Relaxed structures from a DFT study of F on O's site next to Mg on Hf's site in HfZrO4 (Pc); polar orthorhombic phase, Hf and Zr in alternate (001) planes, on the O site with 2 Hf at 2.04 to 2.13 Å and 1 Zr at 2.17 Å

They can include metastable forms, forms that only their symmetry keeps from distorting, and reference structures, such as a clean host or a free molecule. Many lattices were held, and may come from another functional. Learned potentials proposed many of the starting structures, and made any amorphous part.

A supercell with the defect (1 F, 51 Hf, 1 Mg, 207 O and 52 Zr atoms, charge -1), relaxed in r2SCAN:
312
Lattice="-5.2654 -15.1533 0.008 0.0231 5.0511 -15.2342 15.7886 0 5.0542" pbc="T T T"
O -3.821 -10.294 -13.963
O -1.185 -4.86 -13.965
O 1.445 -0.189 -13.969
O -1.189 0.195 -13.963
O 0.702 -7.941 -13.418
O -1.927 -7.213 -13.411
O 0.703 -2.891 -13.399
O -1.929 -2.161 -13.407
O 0.705 2.164 -13.417
O 3.338 2.888 -13.426
Zr -2.768 -8.92 -12.691
Zr 2.495 -8.918 -12.702
Zr -0.135 -6.234 -12.689
Zr -2.769 -3.869 -12.688
Zr 2.498 -3.868 -12.696
Zr -0.138 -1.178 -12.696
Zr 5.13 -1.182 -12.695
Zr 2.498 1.185 -12.694
Zr 5.129 3.87 -12.709
O -4.02 -10.29 -11.407
O 1.246 -10.296 -11.42
O -1.386 -9.913 -11.422
O 3.874 -9.91 -11.417
O 1.243 -5.237 -11.408
O 6.51 -5.242 -11.421
O -1.392 -4.86 -11.406
O 3.877 -4.864 -11.415
O 1.244 -0.192 -11.412
O 6.506 -0.186 -11.413
O 3.875 0.19 -11.416
O 9.137 0.188 -11.423
O 11.774 4.861 -11.426
O -3.335 -7.911 -10.855
O 1.925 -7.904 -10.888
O 7.193 -7.911 -10.873
O -0.709 -7.238 -10.86
O 4.561 -7.246 -10.873
O 1.931 -2.856 -10.865
O 7.192 -2.859 -10.874
O -0.709 -2.185 -10.864
O 4.56 -2.193 -10.867
O 9.822 -2.195 -10.88
O 1.923 2.192 -10.872
O 7.195 2.196 -10.873
O 12.456 2.196 -10.879
O 4.559 2.855 -10.89
O 9.823 2.861 -10.88
Hf -2.431 -11.279 -10.151
Hf 0.195 -8.935 -10.167
Hf 5.451 -8.935 -10.156
Hf 10.724 -8.928 -10.172
Hf 2.832 -6.236 -10.157
Hf 8.091 -6.223 -10.167
Hf 0.196 -3.862 -10.171
Hf 5.456 -3.881 -10.162
Hf 10.736 -3.881 -10.179
Hf 2.827 -1.166 -10.157
Hf 8.085 -1.169 -10.162
Hf 13.351 -1.177 -10.177
Hf 0.193 1.173 -10.154
Hf 10.717 1.175 -10.168
Hf 8.086 3.891 -10.155
Hf 13.356 3.883 -10.173
Hf -2.44 -6.229 -10.145
Hf 5.459 1.187 -10.148
O -3.829 -10.302 -8.889
O 1.432 -10.268 -8.902
O 6.708 -10.291 -8.899
O -1.192 -9.904 -8.914
O 4.077 -9.921 -8.895
O 9.337 -9.911 -8.905
O 1.435 -5.24 -8.894
O 6.704 -5.242 -8.902
O 11.971 -5.243 -8.911
O 4.068 -4.855 -8.895
O 9.339 -4.859 -8.907
O -1.183 -4.848 -8.894
O 1.442 -0.186 -8.89
O 6.705 -0.19 -8.894
O 11.966 -0.191 -8.908
O 4.076 0.183 -8.897
O 9.336 0.189 -8.905
O 0.695 -7.913 -8.37
O 11.229 -7.94 -8.352
O 3.337 -7.22 -8.351
O 8.6 -7.212 -8.351
O 11.231 -2.888 -8.357
O 11.231 2.165 -8.355
O 3.339 2.872 -8.372
O 8.599 2.886 -8.353
O 13.864 2.889 -8.357
O 5.97 -7.938 -8.348
O -1.912 -7.206 -8.312
O 0.7 -2.885 -8.345
O 5.964 -2.888 -8.346
O 3.331 -2.166 -8.341
O 8.598 -2.164 -8.349
O 0.694 2.162 -8.34
O 5.968 2.175 -8.34
Zr -0.111 -6.203 -7.677
Zr 5.116 -11.281 -7.616
Zr -0.13 -11.239 -7.572
Zr -2.763 -8.939 -7.618
Zr 2.445 -8.912 -7.557
Zr 7.755 -8.918 -7.625
Zr 5.11 -6.242 -7.62
Zr 10.387 -6.232 -7.632
Zr 2.492 -3.861 -7.609
Zr 7.752 -3.868 -7.625
Zr -0.142 -1.182 -7.616
Zr 5.122 -1.181 -7.619
Zr 10.385 -1.182 -7.629
Zr 2.497 1.2 -7.613
Zr 7.745 1.195 -7.616
Zr 13.017 1.184 -7.634
Zr 15.655 3.868 -7.635
O -1.466 -9.982 -6.403
O 14.399 0.193 -6.353
O 1.29 -10.35 -6.343
O -4.061 -10.272 -6.33
O 6.511 -10.295 -6.342
O 3.892 -9.898 -6.334
O 9.137 -9.911 -6.346
O 1.201 -5.237 -6.34
O 6.498 -5.24 -6.344
O 11.768 -5.244 -6.345
O -1.409 -4.954 -6.33
O 3.852 -4.872 -6.336
O 9.134 -4.861 -6.348
O 1.231 -0.197 -6.33
O 6.499 -0.199 -6.34
O 11.766 -0.188 -6.349
O 3.865 0.181 -6.34
O 9.136 0.184 -6.35
O -3.354 -12.953 -5.79
O -0.715 -12.315 -5.785
O -3.317 -7.9 -5.785
O 1.898 -7.878 -5.824
O 7.187 -7.91 -5.799
F -0.698 -7.308 -5.761
O 4.563 -7.241 -5.791
O 9.817 -7.242 -5.802
O 1.914 -2.861 -5.787
O 7.184 -2.862 -5.793
O 12.449 -2.858 -5.804
O -0.731 -2.219 -5.803
O 4.547 -2.201 -5.795
O 9.819 -2.195 -5.797
O 7.2 2.163 -5.773
O 12.45 2.191 -5.802
O 9.814 2.86 -5.806
O 15.083 2.86 -5.806
Hf 2.79 -11.25 -5.087
Hf 8.082 -11.274 -5.09
Hf -2.427 -11.247 -5.08
Hf 5.448 -8.935 -5.086
Hf 10.716 -8.93 -5.094
Hf 2.799 -6.261 -5.084
Hf 8.08 -6.224 -5.092
Hf 0.179 -3.884 -5.069
Hf 5.442 -3.886 -5.084
Hf 10.717 -3.877 -5.09
Hf 2.816 -1.172 -5.081
Hf 8.079 -1.171 -5.091
Hf 13.343 -1.169 -5.098
Hf 0.192 1.179 -5.079
Hf 5.453 1.175 -5.079
Hf 10.707 1.182 -5.095
Hf -2.515 -6.204 -5.033
Mg 0.286 -8.966 -4.945
O -3.849 -10.298 -3.815
O 1.453 -10.326 -3.773
O 6.697 -10.295 -3.822
O -1.221 -9.913 -3.829
O 4.066 -9.913 -3.819
O 9.329 -9.91 -3.826
O 1.432 -5.24 -3.82
O 6.698 -5.243 -3.823
O 11.973 -5.236 -3.82
O -1.21 -4.863 -3.819
O 4.068 -4.854 -3.811
O 9.331 -4.86 -3.828
O 1.434 -0.188 -3.814
O 6.697 -0.201 -3.818
O 11.961 -0.193 -3.829
O 4.064 0.182 -3.821
O 9.329 0.187 -3.831
O 14.593 0.187 -3.834
O 0.69 -12.996 -3.254
O -1.932 -12.276 -3.262
O 3.338 -12.277 -3.258
O 8.588 -12.266 -3.272
O 5.964 -7.939 -3.268
O 11.222 -7.931 -3.287
O -1.938 -7.205 -3.271
O 3.342 -7.22 -3.274
O 8.589 -7.212 -3.274
O 0.691 -2.886 -3.264
O 5.957 -2.889 -3.268
O 11.227 -2.891 -3.269
O 3.323 -2.166 -3.264
O 8.593 -2.165 -3.272
O 13.853 -2.169 -3.283
O 11.226 2.161 -3.276
O -4.576 -12.993 -3.249
O 0.72 -7.921 -3.165
Zr 10.379 -11.284 -2.55
Zr -0.148 -11.244 -2.58
Zr -2.75 -8.941 -2.571
Zr 10.377 -6.238 -2.556
Zr 10.377 -1.179 -2.557
Zr 7.74 1.193 -2.552
Zr 13.011 1.185 -2.556
Zr -2.776 -13.961 -2.534
Zr 5.103 -11.285 -2.547
Zr 2.456 -8.921 -2.546
Zr 7.743 -8.92 -2.549
Zr -0.141 -6.258 -2.529
Zr 5.109 -6.237 -2.548
Zr 2.485 -3.875 -2.544
Zr 7.743 -3.867 -2.549
Zr 13.015 -3.868 -2.54
Zr -0.146 -1.178 -2.534
Zr 5.115 -1.183 -2.544
O 6.492 -10.294 -1.265
O -1.394 -9.904 -1.255
O 3.864 -9.913 -1.257
O 9.115 -9.912 -1.268
O 1.234 -5.242 -1.253
O 6.493 -5.241 -1.264
O 11.736 -5.233 -1.26
O 3.862 -4.86 -1.259
O 9.118 -4.858 -1.266
O 1.227 -0.191 -1.254
O 6.491 -0.193 -1.262
O 11.761 -0.196 -1.271
O 3.86 0.188 -1.265
O 9.128 0.191 -1.271
O 14.394 0.185 -1.276
O 1.227 -10.299 -1.238
O -1.409 -4.854 -1.245
O -3.355 -12.963 -0.699
O 1.916 -12.968 -0.702
O 7.176 -12.965 -0.718
O -0.725 -12.292 -0.708
O 4.544 -12.294 -0.708
O 9.802 -12.294 -0.721
O 1.927 -7.923 -0.662
O 7.176 -7.911 -0.717
O -0.721 -7.234 -0.683
O 4.548 -7.239 -0.712
O 9.81 -7.241 -0.73
O 1.907 -2.858 -0.713
O 7.176 -2.858 -0.718
O 12.444 -2.867 -0.719
O -0.724 -2.191 -0.708
O 4.542 -2.194 -0.713
O 9.807 -2.186 -0.725
Hf 0.171 -13.97 -0.008
Hf 5.439 -13.981 -0.009
Hf -2.444 -11.276 -0.003
Hf 2.805 -11.27 -0.008
Hf 8.07 -11.274 -0.013
Hf 0.182 -8.929 0.002
Hf 5.437 -8.932 -0.012
Hf 10.704 -8.928 -0.018
Hf 2.811 -6.226 0.001
Hf 8.071 -6.223 -0.013
Hf 0.176 -3.88 -0.002
Hf 5.441 -3.881 -0.009
Hf 10.688 -3.865 -0.011
Hf 2.807 -1.173 -0.008
Hf 8.068 -1.165 -0.015
Hf 13.339 -1.168 -0.019
O 9.32 -9.907 1.249
O 11.954 -0.191 1.249
O 14.589 0.188 1.241
O -1.213 -14.961 1.26
O 1.424 -10.296 1.274
O 6.686 -10.295 1.256
O 4.055 -9.909 1.262
O 6.691 -5.244 1.259
O 11.947 -5.23 1.253
O 4.058 -4.86 1.262
O 9.323 -4.865 1.255
O 6.687 -0.191 1.254
O 9.32 0.19 1.25
O 5.948 -12.992 1.809
O 3.317 -12.264 1.813
O 8.581 -12.263 1.807
O 5.95 -7.939 1.81
O 11.234 -7.923 1.78
O 3.32 -7.21 1.824
O 8.586 -7.22 1.802
O 5.95 -2.889 1.807
O 11.216 -2.883 1.805
O 8.584 -2.166 1.799
O 13.851 -2.162 1.795
Zr 7.738 -13.967 2.532
Zr 5.104 -11.286 2.532
Zr 10.376 -11.283 2.523
Zr 7.736 -8.921 2.531
Zr 10.367 -6.244 2.536
Zr 7.736 -3.864 2.536
Zr 13.013 -3.858 2.535
Zr 10.368 -1.182 2.53
O 11.765 -10.294 3.796
O 9.123 -9.912 3.807
O 11.747 -5.236 3.804
O 14.385 0.192 3.8
O 12.436 -7.908 4.342
O 9.803 -12.293 4.357

A supercell with the defect (1 F, 52 Hf, 207 O and 52 Zr atoms, charge +1), relaxed in r2SCAN:
312
Lattice="-5.2654 -15.1533 0.008 0.0231 5.0511 -15.2342 15.7886 0 5.0542" pbc="T T T"
O -3.821 -10.294 -13.962
O -1.182 -4.863 -13.967
O 1.445 -0.193 -13.972
O -1.188 0.191 -13.968
O 0.711 -7.935 -13.418
O -1.925 -7.215 -13.412
O 0.708 -2.894 -13.417
O -1.926 -2.162 -13.409
O 0.706 2.161 -13.415
O 3.339 2.889 -13.419
Zr -2.77 -8.919 -12.687
Zr 2.484 -8.916 -12.681
Zr -0.136 -6.234 -12.691
Zr -2.768 -3.874 -12.695
Zr 2.5 -3.866 -12.694
Zr -0.132 -1.184 -12.699
Zr 5.126 -1.179 -12.698
Zr 2.498 1.182 -12.699
Zr 5.126 3.867 -12.699
O -4.022 -10.293 -11.404
O 1.239 -10.292 -11.408
O -1.39 -9.911 -11.408
O 3.874 -9.916 -11.415
O 1.245 -5.244 -11.413
O 6.504 -5.235 -11.413
O -1.389 -4.86 -11.409
O 3.876 -4.865 -11.418
O 1.248 -0.192 -11.415
O 6.51 -0.19 -11.418
O 3.876 0.192 -11.416
O 9.146 0.193 -11.423
O 11.776 4.868 -11.433
O -3.341 -7.912 -10.856
O 1.922 -7.908 -10.868
O 7.183 -7.9 -10.893
O -0.708 -7.242 -10.863
O 4.554 -7.25 -10.885
O 1.927 -2.861 -10.868
O 7.186 -2.852 -10.867
O -0.703 -2.197 -10.868
O 4.557 -2.192 -10.871
O 9.818 -2.195 -10.884
O 1.926 2.191 -10.869
O 7.191 2.191 -10.873
O 12.452 2.198 -10.888
O 4.558 2.86 -10.87
O 9.825 2.858 -10.872
Hf -2.44 -11.274 -10.153
Hf 0.187 -8.929 -10.152
Hf 5.453 -8.932 -10.163
Hf 10.724 -8.934 -10.17
Hf -2.442 -6.223 -10.153
Hf 2.823 -6.222 -10.158
Hf 8.087 -6.22 -10.165
Hf 0.193 -3.885 -10.159
Hf 5.449 -3.878 -10.157
Hf 10.722 -3.877 -10.169
Hf 2.824 -1.173 -10.159
Hf 8.091 -1.163 -10.162
Hf 13.357 -1.173 -10.174
Hf 0.203 1.175 -10.168
Hf 5.455 1.173 -10.161
Hf 10.726 1.167 -10.167
Hf 8.084 3.879 -10.163
Hf 13.357 3.879 -10.176
O -3.828 -10.294 -8.884
O 1.436 -10.292 -8.891
O 6.703 -10.292 -8.904
O -1.196 -9.911 -8.888
O 4.07 -9.911 -8.896
O 9.335 -9.912 -8.905
O 1.437 -5.241 -8.893
O 6.703 -5.24 -8.898
O 11.969 -5.244 -8.91
O -1.196 -4.858 -8.888
O 4.069 -4.863 -8.897
O 9.336 -4.862 -8.906
O 1.434 -0.191 -8.892
O 6.702 -0.19 -8.898
O 11.968 -0.191 -8.911
O 4.068 0.19 -8.895
O 9.335 0.191 -8.901
O 5.966 -7.938 -8.352
O 11.23 -7.94 -8.356
O 8.597 -7.216 -8.355
O 11.23 -2.889 -8.357
O 8.597 -2.163 -8.352
O 11.232 2.163 -8.353
O 13.862 2.888 -8.359
O 0.699 -7.938 -8.338
O -1.934 -7.212 -8.335
O 3.334 -7.215 -8.346
O 0.699 -2.888 -8.342
O 5.962 -2.889 -8.342
O 3.331 -2.165 -8.343
O 0.697 2.164 -8.345
O 5.965 2.163 -8.344
O 3.331 2.887 -8.343
O 8.597 2.888 -8.347
Zr -0.144 -11.287 -7.611
Zr 5.121 -11.285 -7.624
Zr -2.771 -8.921 -7.615
Zr 2.488 -8.918 -7.617
Zr 7.755 -8.92 -7.626
Zr -0.144 -6.234 -7.613
Zr 5.123 -6.235 -7.62
Zr 10.387 -6.237 -7.63
Zr 2.491 -3.87 -7.617
Zr 7.753 -3.866 -7.625
Zr -0.136 -1.196 -7.613
Zr 5.12 -1.183 -7.619
Zr 10.386 -1.186 -7.629
Zr 2.488 1.184 -7.618
Zr 7.752 1.184 -7.622
Zr 13.021 1.182 -7.634
Zr 15.653 3.868 -7.638
O 11.767 -5.246 -6.351
O 11.765 -0.189 -6.357
O 14.404 0.187 -6.359
O -4.023 -10.294 -6.324
O 1.237 -10.293 -6.333
O 6.504 -10.297 -6.342
O -1.394 -9.909 -6.33
O 3.871 -9.913 -6.34
O 9.135 -9.912 -6.345
O 1.237 -5.239 -6.334
O 6.502 -5.242 -6.341
O -1.397 -4.851 -6.329
O 3.869 -4.86 -6.339
O 9.134 -4.862 -6.348
O 1.224 -0.183 -6.334
O 6.501 -0.191 -6.34
O 3.862 0.19 -6.337
O 9.135 0.193 -6.34
O -3.364 -12.95 -5.785
O -0.719 -12.297 -5.785
O -3.339 -7.903 -5.785
O 1.919 -7.91 -5.789
O 7.182 -7.912 -5.797
O -0.712 -7.239 -5.782
O 4.551 -7.243 -5.794
O 9.815 -7.244 -5.8
O 1.913 -2.854 -5.793
O 7.184 -2.86 -5.793
O 12.443 -2.867 -5.815
O -0.718 -2.182 -5.786
O 4.549 -2.191 -5.79
O 9.815 -2.194 -5.803
O 7.183 2.192 -5.793
O 12.453 2.182 -5.79
O 9.821 2.86 -5.796
O 15.08 2.858 -5.808
Hf -2.446 -11.271 -5.071
Hf 2.816 -11.273 -5.084
Hf 8.082 -11.276 -5.091
Hf 0.186 -8.929 -5.077
Hf 5.447 -8.929 -5.09
Hf 10.715 -8.93 -5.093
Hf -2.441 -6.215 -5.071
Hf 2.816 -6.223 -5.081
Hf 8.081 -6.223 -5.093
Hf 0.186 -3.877 -5.078
Hf 5.447 -3.879 -5.086
Hf 10.709 -3.883 -5.097
Hf 2.814 -1.172 -5.079
Hf 8.083 -1.175 -5.086
Hf 13.353 -1.197 -5.127
Hf 0.182 1.182 -5.078
Hf 5.449 1.171 -5.085
Hf 10.708 1.171 -5.096
O 11.965 -0.217 -3.853
O -3.831 -10.287 -3.802
O 1.434 -10.296 -3.813
O 6.694 -10.295 -3.822
O -1.199 -9.911 -3.809
O 4.062 -9.91 -3.822
O 9.327 -9.923 -3.823
O 1.43 -5.24 -3.815
O 6.693 -5.247 -3.823
O 11.959 -5.239 -3.831
O -1.2 -4.858 -3.809
O 4.061 -4.86 -3.818
O 9.325 -4.861 -3.828
O 1.428 -0.184 -3.817
O 6.699 -0.192 -3.821
O 4.065 0.191 -3.818
O 9.339 0.189 -3.813
O 14.59 0.188 -3.849
O -4.572 -12.986 -3.258
O 0.696 -12.99 -3.26
O -1.938 -12.265 -3.257
O 3.341 -12.272 -3.269
O 8.589 -12.277 -3.264
O 0.696 -7.941 -3.258
O 5.959 -7.945 -3.266
O 11.222 -7.941 -3.272
O -1.938 -7.212 -3.256
O 3.327 -7.216 -3.266
O 8.594 -7.215 -3.273
O 0.692 -2.885 -3.263
O 5.958 -2.89 -3.268
O 11.221 -2.885 -3.282
O 3.322 -2.162 -3.265
O 8.595 -2.163 -3.268
O 13.857 -2.159 -3.289
O 11.255 2.153 -3.254
Zr 13.048 1.119 -2.659
Zr 5.118 -11.286 -2.56
Zr 10.386 -11.287 -2.553
Zr 7.746 -8.913 -2.559
Zr 10.383 -6.231 -2.552
Zr 7.744 -3.874 -2.555
Zr 13.011 -3.865 -2.561
Zr -2.779 -13.971 -2.531
Zr -0.149 -11.284 -2.535
Zr -2.777 -8.916 -2.526
Zr 2.484 -8.92 -2.539
Zr -0.148 -6.236 -2.533
Zr 5.111 -6.235 -2.545
Zr 2.481 -3.868 -2.538
Zr -0.15 -1.181 -2.538
Zr 5.111 -1.186 -2.543
Zr 10.377 -1.191 -2.541
Zr 7.741 1.183 -2.55
O 1.237 -10.295 -1.256
O 6.535 -10.335 -1.251
O -1.399 -9.913 -1.252
O 3.882 -9.926 -1.263
O 9.161 -9.868 -1.266
O 1.23 -5.242 -1.255
O 6.495 -5.249 -1.265
O 11.764 -5.232 -1.273
O -1.402 -4.861 -1.252
O 3.863 -4.866 -1.261
O 9.127 -4.854 -1.269
O 1.229 -0.191 -1.257
O 6.484 -0.192 -1.261
O 11.751 -0.093 -1.283
O 3.859 0.19 -1.26
O 9.098 0.176 -1.252
O 14.368 0.211 -1.285
O -3.358 -12.959 -0.706
O 1.921 -12.96 -0.713
F 7.206 -12.931 -0.693
O -0.72 -12.295 -0.707
O 4.589 -12.315 -0.726
O 9.764 -12.29 -0.726
O 1.914 -7.914 -0.712
O 7.181 -7.922 -0.722
O 4.545 -7.252 -0.716
O -0.719 -7.245 -0.704
O 9.817 -7.224 -0.715
O 1.91 -2.86 -0.709
O 7.173 -2.869 -0.723
O 12.425 -2.827 -0.748
O -0.723 -2.192 -0.71
O 4.543 -2.194 -0.713
O 9.811 -2.181 -0.715
Hf 0.175 -13.981 0.002
Hf 5.348 -14.032 0.033
Hf -2.453 -11.277 0.006
Hf 2.82 -11.278 -0.004
Hf 8.146 -11.149 0.032
Hf 0.182 -8.932 0
Hf 5.45 -8.932 -0.008
Hf 10.739 -8.902 -0.02
Hf 2.809 -6.227 -0.004
Hf 8.074 -6.221 -0.014
Hf 0.176 -3.878 0.001
Hf 5.437 -3.884 -0.008
Hf 10.705 -3.88 -0.017
Hf 2.809 -1.173 -0.003
Hf 8.048 -1.195 -0.005
Hf 13.338 -1.167 -0.017
O 9.331 -9.899 1.25
O 11.957 -5.235 1.245
O 11.946 -0.181 1.238
O 14.584 0.196 1.238
O -1.21 -14.961 1.267
O 1.438 -10.298 1.261
O 6.707 -10.269 1.274
O 4.071 -9.923 1.26
O 6.687 -5.242 1.256
O 4.053 -4.861 1.26
O 9.321 -4.859 1.25
O 6.687 -0.189 1.261
O 9.31 0.172 1.266
O 5.973 -12.972 1.757
O 3.339 -12.29 1.792
O 8.593 -12.265 1.779
O 5.949 -7.93 1.804
O 11.221 -7.933 1.803
O 3.318 -7.217 1.811
O 8.584 -7.21 1.803
O 5.951 -2.886 1.804
O 11.219 -2.888 1.797
O 8.583 -2.17 1.809
O 13.846 -2.159 1.788
Zr 7.742 -13.964 2.532
Zr 5.115 -11.287 2.538
Zr 10.386 -11.292 2.542
Zr 10.374 -6.229 2.527
Zr 7.735 -3.872 2.534
Zr 13.011 -3.869 2.525
Zr 10.374 -1.207 2.548
Zr 7.734 -8.889 2.562
O 11.755 -10.292 3.81
O 9.119 -9.916 3.807
O 11.755 -5.241 3.804
O 14.384 0.191 3.798
O 9.797 -12.299 4.35
O 12.433 -7.91 4.355
